Relaxed structures from a DFT study of self-trapped holes (a peroxide at charge +2) in amorphous Ga-Zn oxide (Ga:Zn = 5:1)

They can include metastable forms and reference structures, such as a clean host or a free molecule. Learned potentials proposed many of the starting structures, and made any amorphous part.

A periodic cell (Ga60O102Zn12, charge +2), relaxed in r2SCAN:
174
Lattice="12.8936 0 0 0 12.8936 0 0 0 12.8936" pbc="T T T"
O 11.918 2.611 0.08
O 2.057 2.979 0.113
Ga 7.478 1.14 0.224
O 9.331 1.141 0.169
O 3.703 11.779 0.202
O 0.407 5.1 0.325
O 1.076 0.099 0.362
Zn 7.254 7.704 0.414
O 3.426 8.674 0.444
O 0.125 7.636 0.492
Ga 12.339 9.478 0.522
Ga 5.311 5.039 0.652
O 3.53 5.585 0.657
O 10.562 8.719 0.805
Zn 10.251 12.453 0.928
Ga 2.093 4.548 1.051
O 7.89 9.419 1.134
O 11.677 11.147 1.105
Zn 2.338 1.37 1.272
O 5.958 6.691 1.319
O 8.567 4.024 1.367
O 1.036 10.156 1.386
Ga 4.921 12.438 1.41
O 10.887 6.199 1.562
Ga 0.355 11.921 1.751
Ga 12.219 2.274 1.859
O 5.584 3.814 1.89
Ga 12.879 6.416 1.915
Ga 2.472 9.21 2
O 7.242 1.41 2.058
O 11.606 0.56 2.219
O 3.871 0.78 2.309
Ga 9.973 4.689 2.292
O 8.89 11.913 2.29
Ga 7.205 3.257 2.375
O 1.046 2.245 2.571
O 1.347 5.196 2.636
Ga 8.474 10.159 2.75
O 11.346 3.595 2.818
O 1.808 7.814 2.977
O 5.711 11.866 2.953
Ga 5.749 6.747 3.081
Ga 10.406 7.335 3.23
O 3.444 10.184 3.166
Ga 7.988 0.256 3.317
O 1.107 12.394 3.45
Ga 2.514 6.231 3.591
O 12.221 7.229 3.566
O 9.564 8.886 3.615
O 4.245 5.847 3.74
O 9.496 5.803 3.707
O 6.078 8.419 3.798
Zn 5.217 10.165 3.9
Ga 4.713 0.331 3.97
Ga 11.095 0.358 3.972
Ga 1.066 1.226 4.118
O 9.442 1.165 4.209
O 7.603 3.342 4.156
O 6.616 5.969 4.546
O 8.024 10.696 4.458
Zn 2.29 11.031 4.472
Zn 11.932 3.494 4.645
Ga 0.666 8.037 4.649
O 4.743 2.043 4.75
O 0.632 9.889 4.664
O 6.816 0.398 4.774
O 12.254 1.542 4.85
Zn 8.333 5.014 5.048
O 11.031 11.841 5.091
O 1.786 6.605 5.23
O 3.697 12.307 5.24
Ga 6.482 2.375 5.288
Ga 6.599 7.705 5.44
Ga 4.886 5.34 5.465
Ga 9.131 9.505 5.485
O 1.94 1.883 5.635
Ga 12.131 10.498 5.65
Ga 9.401 2.171 5.771
O 10.249 3.802 5.791
O 5.863 10.314 5.825
Ga 7.185 11.68 5.916
O 3.169 4.484 6.012
Ga 3.657 2.7 6.141
O 12.798 4.454 6.08
O 8.231 7.979 6.138
O 10.888 9.161 6.072
O 5.599 3.859 6.365
O 5.115 6.986 6.376
O 3.038 9.668 6.422
Ga 1.531 5.252 6.453
O 7.775 2.515 6.595
O 0.412 8.083 6.662
O 8.626 10.784 6.861
Ga 11.234 4.777 7.049
O 7.965 5.367 6.955
Ga 3.724 12.74 7.044
Zn 11.109 12.708 7.013
O 10.645 6.531 7.137
O 9.725 1.052 7.222
Ga 4.665 10.004 7.156
Ga 1.141 1.479 7.275
O 12.334 11.235 7.347
O 6.873 0.005 7.351
Ga 11.631 8.09 7.413
Ga 1.971 8.659 7.468
O 4.052 1.58 7.56
O 1.93 12.68 7.558
Ga 8.846 6.796 7.722
Ga 6.808 4.213 7.79
O 12.356 1.158 7.936
Ga 8.089 1.304 8.086
Ga 4.789 7.033 8.193
O 4.635 11.573 8.152
O 1.156 5.407 8.251
O 2.952 7.313 8.328
O 5.332 8.785 8.436
O 1.77 2.74 8.466
Ga 8.547 10.11 8.531
Ga 0.852 11.514 8.461
O 11.493 4.304 8.833
O 5.677 5.515 8.812
O 8.702 8.32 8.786
O 1.489 9.83 8.863
O 7.228 2.841 8.988
Ga 6.309 12.246 8.964
O 11.88 8.497 9.147
Ga 0.45 3.874 9.198
Zn 3.328 1.88 9.488
O 8.966 5.844 9.463
O 7.051 10.631 9.504
O 9.987 10.867 9.505
Ga 2.052 6.25 9.639
O 8.095 0.27 9.673
Ga 12.265 0.989 9.763
O 5.519 0.543 10.118
Ga 5.751 9.454 10.123
O 0.387 12.359 10.087
Ga 10.416 5.036 10.208
O 4.641 3.12 10.275
Ga 10.786 9.359 10.287
Ga 6.264 2.229 10.448
O 0.026 2.516 10.505
Ga 4.994 4.903 10.456
Ga 0.802 9.282 10.499
Zn 8.286 7.268 10.569
Ga 9.436 12.315 10.58
O 10.694 0.823 10.685
O 3.511 5.931 10.692
O 0.857 4.898 10.759
O 1.305 7.526 10.814
O 3.007 0.456 10.914
O 5.246 7.768 11.03
O 4.742 10.655 11.043
O 9.751 3.782 11.372
O 11.268 6.297 11.402
O 6.669 8.241 11.372
O 9.469 8.662 11.373
O 12.189 9.657 11.497
O 1.873 10.511 11.468
Ga 4.626 12.557 11.5
Ga 1.576 12.375 11.588
O 6.124 5.084 11.895
Ga 0.181 6.421 11.865
Ga 10.368 2.182 11.982
O 7.159 2.541 11.994
Ga 0.495 3.413 12.068
O 9.311 11.497 12.218
Zn 8.056 4.409 12.307
Zn 3.669 7.085 12.275
Ga 3.462 10.143 12.29
O 8.569 6.444 12.542
O 5.998 0.028 12.846
Ga 10.286 7.067 12.809
Ga 9.259 9.806 12.827

A periodic cell (Ga60O102Zn12, charge +2), relaxed in HSE06:
174
Lattice="12.8936 0 0 0 12.8936 0 0 0 12.8936" pbc="T T T"
O 9.34 1.141 0.15
O 11.918 2.618 0.08
O 2.045 3.005 0.1
Ga 7.493 1.156 0.219
O 3.735 11.782 0.21
O 1.086 0.088 0.347
O 0.402 5.114 0.317
Zn 7.25 7.713 0.425
O 3.427 8.682 0.448
O 0.116 7.641 0.492
Ga 12.339 9.486 0.515
Ga 5.317 5.034 0.652
O 3.542 5.583 0.651
O 10.568 8.735 0.772
Zn 10.256 12.454 0.927
Ga 2.09 4.572 1.033
O 7.911 9.429 1.139
O 11.692 11.156 1.097
Zn 2.31 1.394 1.24
O 5.966 6.68 1.332
O 8.563 4.038 1.376
O 1.038 10.153 1.38
Ga 4.929 12.482 1.415
O 10.876 6.212 1.573
Ga 0.367 11.922 1.737
Ga 12.215 2.284 1.858
O 5.588 3.796 1.871
Ga 12.87 6.423 1.911
Ga 2.468 9.209 2.003
O 7.278 1.416 2.053
O 11.614 0.571 2.215
O 3.836 0.813 2.281
Ga 9.972 4.692 2.295
O 8.923 11.918 2.323
Ga 7.205 3.258 2.375
O 1.041 2.253 2.566
O 1.348 5.216 2.614
O 11.351 3.608 2.811
Ga 8.513 10.159 2.751
O 1.812 7.822 2.995
O 5.641 11.919 2.995
Ga 5.718 6.745 3.086
O 3.432 10.177 3.174
Ga 8.056 0.301 3.322
Ga 10.413 7.312 3.256
O 1.1 12.406 3.436
Ga 2.501 6.232 3.598
O 12.227 7.217 3.569
O 9.584 8.869 3.608
O 4.227 5.834 3.742
O 9.502 5.785 3.721
O 6.028 8.399 3.828
Ga 4.585 0.325 3.946
Zn 5.208 10.173 3.916
Ga 11.13 0.373 3.97
Ga 1.078 1.237 4.11
O 9.501 1.217 4.198
O 7.589 3.325 4.155
O 8.004 10.635 4.45
O 6.596 5.945 4.532
Zn 2.255 11.016 4.462
Zn 11.925 3.498 4.649
Ga 0.662 8.031 4.657
O 0.608 9.881 4.678
O 6.948 0.388 4.799
O 12.28 1.555 4.845
O 4.768 1.98 4.773
Zn 8.315 4.994 5.048
O 11.052 11.865 5.094
O 1.775 6.593 5.234
O 3.627 12.311 5.246
Ga 6.513 2.307 5.282
Ga 6.592 7.659 5.436
Ga 4.879 5.315 5.459
Ga 9.109 9.473 5.481
O 1.955 1.875 5.634
Ga 12.108 10.494 5.658
Ga 9.411 2.172 5.785
O 10.258 3.797 5.807
O 5.837 10.37 5.828
Ga 7.202 11.682 5.905
O 3.166 4.464 6
Ga 3.682 2.691 6.144
O 12.797 4.466 6.084
O 8.219 7.95 6.121
O 10.873 9.158 6.07
O 5.583 3.825 6.351
O 5.117 6.951 6.38
O 3.037 9.656 6.448
Ga 1.536 5.238 6.455
O 7.783 2.52 6.597
O 0.406 8.079 6.665
O 8.613 10.757 6.852
O 7.94 5.361 6.958
Ga 3.702 12.73 7.049
Zn 11.122 12.722 7.006
Ga 11.237 4.784 7.051
O 10.63 6.527 7.132
O 9.727 1.056 7.228
Ga 4.664 10.01 7.16
Ga 1.154 1.477 7.276
O 6.882 0.005 7.357
Ga 11.619 8.082 7.402
O 12.325 11.228 7.351
Ga 1.961 8.654 7.481
O 4.032 1.566 7.563
O 1.918 12.674 7.571
Ga 8.833 6.78 7.727
Ga 6.787 4.196 7.776
O 12.371 1.15 7.939
Ga 8.091 1.3 8.087
Ga 4.781 7.029 8.19
O 4.628 11.579 8.151
O 1.188 5.389 8.254
O 2.948 7.317 8.34
O 5.316 8.782 8.437
O 1.758 2.728 8.482
Ga 8.538 10.098 8.528
Ga 0.835 11.512 8.463
O 11.504 4.323 8.832
O 5.656 5.504 8.807
O 8.617 8.305 8.77
O 1.458 9.827 8.868
O 7.217 2.833 8.976
Ga 6.304 12.251 8.956
O 11.836 8.473 9.133
Ga 0.452 3.879 9.2
Zn 3.331 1.887 9.496
O 8.979 5.849 9.465
O 7.043 10.636 9.487
O 9.973 10.859 9.503
Ga 2.056 6.247 9.647
O 8.105 0.274 9.673
Ga 12.276 0.996 9.764
O 5.539 0.537 10.132
Ga 5.753 9.463 10.112
O 0.401 12.369 10.089
Ga 10.421 5.041 10.207
O 4.651 3.118 10.28
Ga 10.803 9.372 10.284
Ga 6.271 2.228 10.444
O 0.011 2.529 10.507
Ga 4.99 4.9 10.457
Ga 0.838 9.289 10.524
Zn 8.292 7.282 10.567
Ga 9.441 12.317 10.573
O 10.705 0.819 10.68
O 3.514 5.931 10.695
O 0.849 4.905 10.758
O 1.297 7.524 10.811
O 3.028 0.454 10.925
O 5.269 7.793 11.04
O 4.759 10.658 11.053
O 9.763 3.782 11.367
O 11.262 6.296 11.412
O 6.647 8.25 11.384
O 9.474 8.679 11.351
O 12.211 9.666 11.485
O 1.909 10.517 11.469
Ga 4.645 12.556 11.507
Ga 1.595 12.375 11.578
O 6.118 5.08 11.896
Ga 0.171 6.431 11.861
Ga 10.38 2.181 11.97
O 7.169 2.543 11.983
Ga 0.482 3.43 12.064
O 9.32 11.498 12.211
Zn 8.065 4.415 12.306
Zn 3.694 7.087 12.282
Ga 3.489 10.152 12.306
O 8.572 6.465 12.541
Ga 10.286 7.075 12.814
Ga 9.256 9.808 12.807
O 6.008 0.049 12.859

A periodic cell (Ga60O102Zn12, charge +1, net moment 1 μB), relaxed in r2SCAN:
174
Lattice="12.8936 0 0 0 12.8936 0 0 0 12.8936" pbc="T T T"
O 5.954 0.098 0.008
O 11.936 2.526 0.108
O 9.33 1.097 0.162
Ga 7.472 1.159 0.244
O 2.111 2.905 0.158
O 0.486 4.987 0.233
O 3.739 11.669 0.193
O 1.073 0.04 0.412
Zn 7.263 7.599 0.372
O 3.533 5.615 0.51
O 0.211 7.547 0.471
Ga 5.315 5.083 0.613
O 3.389 8.682 0.553
Ga 12.261 9.364 0.626
Zn 10.121 12.304 0.823
Ga 2.159 4.534 0.999
O 11.568 11.086 1.018
O 7.876 9.355 1.144
O 10.676 8.371 1.249
O 11.065 5.834 1.321
O 5.965 6.685 1.346
Zn 2.296 1.323 1.363
O 8.549 4.015 1.352
Ga 4.871 12.373 1.441
O 0.888 10.114 1.528
O 5.553 3.797 1.8
Ga 0.214 11.901 1.757
Ga 12.156 2.205 1.895
Ga 12.838 6.309 1.858
Ga 2.451 9.296 2.021
O 7.23 1.434 2.072
O 11.589 0.46 2.229
O 8.818 11.92 2.24
Ga 9.98 4.685 2.259
O 3.847 0.724 2.353
Ga 7.177 3.28 2.353
O 0.978 2.229 2.626
O 1.411 5.239 2.555
Ga 8.486 10.17 2.71
O 11.224 3.462 2.875
Ga 10.455 7.551 2.991
O 5.782 11.885 2.951
Ga 5.755 6.805 3.102
O 1.929 7.924 3.114
O 3.451 10.344 3.122
Ga 7.864 0.184 3.314
O 9.507 5.985 3.509
O 12.239 7.225 3.481
O 1.041 12.386 3.467
Ga 2.524 6.27 3.582
O 4.258 5.858 3.737
O 9.561 8.995 3.684
O 6.051 8.477 3.812
Zn 5.189 10.216 3.938
Ga 11.004 0.305 3.968
Ga 4.749 0.363 4
O 7.588 3.431 4.131
O 9.354 1.109 4.203
Ga 0.982 1.195 4.166
O 8.012 10.806 4.446
Zn 2.259 11.088 4.444
O 6.638 6.049 4.56
Ga 0.657 8.04 4.62
O 4.699 2.12 4.718
Zn 11.91 3.452 4.657
O 0.641 9.901 4.72
O 6.709 0.458 4.782
O 12.161 1.484 4.889
Zn 8.402 5.156 4.946
O 11.004 11.805 5.112
O 1.709 6.542 5.197
O 3.718 12.317 5.25
Ga 6.448 2.463 5.253
Ga 4.891 5.376 5.469
Ga 6.59 7.798 5.468
Ga 9.156 9.568 5.487
O 1.887 1.865 5.665
Ga 9.366 2.207 5.702
O 10.207 3.854 5.744
Ga 12.137 10.498 5.705
O 5.891 10.265 5.882
Ga 7.18 11.678 5.941
O 3.17 4.48 6.019
Ga 3.613 2.691 6.128
O 12.786 4.381 6.092
O 10.895 9.177 6.142
O 8.218 8.06 6.19
O 5.622 3.915 6.358
Ga 1.511 5.22 6.436
O 5.108 7.022 6.375
O 3.108 9.651 6.49
O 7.753 2.534 6.556
O 0.426 8.083 6.667
O 8.035 5.404 6.913
O 8.676 10.833 6.867
Ga 11.224 4.77 7.04
Zn 11.148 12.785 6.981
Ga 3.746 12.713 7.058
O 9.736 1.112 7.173
O 10.679 6.533 7.152
Ga 1.168 1.451 7.34
Ga 4.724 9.956 7.26
O 6.863 0.002 7.352
O 12.354 11.29 7.374
O 4.048 1.576 7.543
Ga 11.657 8.093 7.46
Ga 1.982 8.653 7.476
O 1.96 12.657 7.609
Ga 6.877 4.248 7.742
Ga 8.883 6.826 7.731
O 12.379 1.161 8.003
Ga 8.087 1.321 8.027
O 1.154 5.394 8.224
Ga 4.796 7.031 8.198
O 4.654 11.564 8.179
O 2.958 7.272 8.28
O 1.798 2.721 8.516
O 5.456 8.724 8.514
Ga 8.635 10.121 8.524
Ga 0.87 11.489 8.512
O 11.503 4.287 8.823
O 5.75 5.536 8.793
O 8.878 8.348 8.825
O 1.5 9.804 8.893
O 7.272 2.877 8.956
Ga 6.32 12.225 8.986
Ga 0.464 3.869 9.2
O 11.93 8.495 9.19
O 7.111 10.62 9.438
Zn 3.382 1.874 9.507
O 8.985 5.862 9.476
O 8.097 0.326 9.629
Ga 2.097 6.215 9.613
O 10.037 10.855 9.592
Ga 12.307 0.954 9.829
O 5.529 0.578 10.1
O 0.448 12.341 10.15
Ga 10.434 5.023 10.203
O 4.698 3.132 10.279
Ga 5.876 9.38 10.252
Ga 6.334 2.23 10.414
Ga 5.09 4.896 10.43
Ga 10.923 9.389 10.384
O 0.002 2.533 10.534
Ga 9.397 12.347 10.548
O 3.659 6.009 10.606
Zn 8.477 7.36 10.604
Ga 0.95 9.259 10.592
O 10.72 0.773 10.727
O 1.002 4.887 10.705
O 1.414 7.48 10.857
O 3.03 0.491 10.983
O 4.288 8.543 11.033
O 5.009 10.825 11.049
O 9.782 3.748 11.358
O 11.319 6.277 11.354
O 7.136 8.666 11.459
O 2.029 10.495 11.476
Ga 4.656 12.626 11.542
O 9.764 8.656 11.618
O 12.328 9.611 11.588
Ga 1.66 12.314 11.667
Ga 0.223 6.358 11.833
O 6.18 5.181 11.877
Ga 10.383 2.157 12.003
O 7.191 2.552 11.979
Ga 0.535 3.327 12.112
O 8.909 11.533 12.12
Zn 3.493 7.169 12.197
Ga 3.677 10.01 12.175
Zn 8.101 4.413 12.3
Ga 8.439 9.814 12.329
O 8.634 6.414 12.513
Ga 10.355 7.03 12.841

A periodic cell (Ga60O102Zn12, charge +1, net moment 1 μB), relaxed in HSE06:
174
Lattice="12.8936 0 0 0 12.8936 0 0 0 12.8936" pbc="T T T"
O 5.974 0.104 0.003
O 9.334 1.103 0.144
O 11.935 2.536 0.099
O 2.088 2.897 0.145
Ga 7.48 1.174 0.23
O 0.494 4.991 0.235
O 3.742 11.711 0.196
O 1.085 0.017 0.39
Zn 7.256 7.623 0.393
O 0.208 7.544 0.466
O 3.376 8.705 0.522
Ga 5.305 5.091 0.623
O 3.516 5.573 0.578
Ga 12.259 9.366 0.63
Zn 10.123 12.317 0.834
Ga 2.136 4.495 1.029
O 11.572 11.088 1.017
O 7.905 9.371 1.167
Zn 2.293 1.31 1.342
O 11.069 5.84 1.319
O 10.687 8.366 1.251
O 8.554 4.031 1.353
O 5.961 6.692 1.359
Ga 4.882 12.416 1.43
O 0.886 10.11 1.522
Ga 0.221 11.898 1.738
O 5.568 3.818 1.814
Ga 12.156 2.214 1.884
Ga 12.839 6.317 1.858
Ga 2.448 9.291 2.011
O 7.25 1.452 2.056
O 11.595 0.472 2.222
O 3.857 0.754 2.35
Ga 9.985 4.694 2.255
O 8.84 11.935 2.279
Ga 7.185 3.295 2.35
O 0.98 2.231 2.608
O 1.388 5.228 2.57
Ga 8.505 10.183 2.731
O 11.228 3.472 2.86
O 5.747 11.883 2.946
Ga 10.46 7.554 2.994
Ga 5.737 6.802 3.111
O 1.914 7.905 3.083
O 3.432 10.307 3.139
Ga 7.897 0.238 3.31
O 1.037 12.399 3.446
O 9.511 5.992 3.503
O 12.24 7.227 3.479
Ga 2.512 6.261 3.578
O 9.585 9.002 3.689
O 4.245 5.869 3.759
O 6.023 8.466 3.827
Zn 5.179 10.213 3.936
Ga 11.019 0.32 3.96
Ga 4.753 0.36 3.993
Ga 0.985 1.205 4.149
O 7.587 3.435 4.128
O 9.377 1.134 4.2
Zn 2.243 11.099 4.42
O 7.999 10.762 4.457
Zn 11.906 3.466 4.647
O 6.622 6.053 4.569
Ga 0.659 8.043 4.608
O 4.711 2.109 4.731
O 0.63 9.896 4.725
O 6.726 0.454 4.759
O 12.172 1.502 4.867
Zn 8.39 5.167 4.947
O 11.033 11.83 5.11
O 1.712 6.552 5.194
O 3.717 12.322 5.24
Ga 6.452 2.471 5.251
Ga 4.884 5.383 5.483
Ga 6.576 7.799 5.473
Ga 9.147 9.543 5.494
O 1.884 1.857 5.659
Ga 9.371 2.225 5.7
O 10.211 3.865 5.739
Ga 12.128 10.497 5.708
O 5.886 10.26 5.901
Ga 7.183 11.664 5.93
O 3.164 4.477 6.015
Ga 3.605 2.688 6.114
O 12.777 4.414 6.075
O 8.207 8.047 6.187
O 10.89 9.182 6.153
O 5.622 3.922 6.36
Ga 1.506 5.224 6.426
O 5.115 7.021 6.403
O 7.757 2.532 6.541
O 3.105 9.649 6.525
O 0.425 8.08 6.668
O 8.03 5.404 6.927
O 8.675 10.818 6.862
Ga 11.22 4.783 7.032
Ga 3.739 12.715 7.043
Zn 11.166 12.803 6.965
O 9.756 1.139 7.163
O 10.67 6.54 7.164
O 6.892 0.011 7.324
Ga 1.186 1.439 7.343
Ga 4.718 9.967 7.278
O 12.356 11.285 7.372
O 4.018 1.576 7.53
Ga 11.66 8.093 7.458
Ga 1.975 8.644 7.486
O 1.96 12.642 7.602
Ga 8.876 6.822 7.747
Ga 6.859 4.264 7.754
O 12.4 1.142 8.008
Ga 8.109 1.332 8.012
O 1.149 5.374 8.215
Ga 4.784 7.031 8.219
O 4.67 11.59 8.162
O 2.946 7.274 8.307
O 1.782 2.714 8.521
Ga 8.644 10.125 8.521
Ga 0.868 11.482 8.507
O 5.37 8.745 8.584
O 11.49 4.288 8.809
O 5.736 5.541 8.811
O 8.813 8.348 8.828
O 7.279 2.879 8.938
O 1.472 9.79 8.899
Ga 6.336 12.256 8.951
Ga 0.439 3.856 9.189
O 11.905 8.484 9.192
O 7.113 10.649 9.41
Zn 3.382 1.883 9.509
O 8.991 5.877 9.487
O 8.13 0.326 9.599
Ga 2.076 6.177 9.609
O 10.033 10.846 9.6
Ga 12.321 0.941 9.833
O 5.574 0.572 10.104
O 0.468 12.334 10.147
Ga 10.432 5.024 10.199
O 4.714 3.12 10.259
Ga 5.926 9.445 10.259
Ga 6.345 2.238 10.399
Ga 5.05 4.893 10.442
Ga 10.93 9.395 10.391
O 12.891 2.524 10.529
Ga 9.406 12.351 10.545
O 3.583 5.924 10.602
Zn 8.481 7.376 10.621
Ga 0.948 9.247 10.6
O 10.732 0.767 10.725
O 0.922 4.887 10.697
O 1.429 7.47 10.876
O 3.061 0.472 10.962
O 4.964 10.798 11.064
O 4.572 8.287 11.171
O 9.786 3.75 11.352
O 11.303 6.28 11.36
O 7.158 8.729 11.489
O 2.059 10.475 11.452
Ga 4.692 12.608 11.525
O 9.777 8.665 11.627
O 12.336 9.614 11.589
Ga 1.695 12.307 11.65
Ga 0.2 6.352 11.836
O 6.152 5.157 11.884
Ga 10.389 2.159 11.99
O 7.204 2.553 11.96
Ga 0.525 3.34 12.097
O 8.932 11.539 12.118
Ga 3.683 10.047 12.21
Zn 8.094 4.418 12.297
Zn 3.326 7.091 12.253
Ga 8.474 9.827 12.359
O 8.621 6.438 12.518
Ga 10.349 7.029 12.848
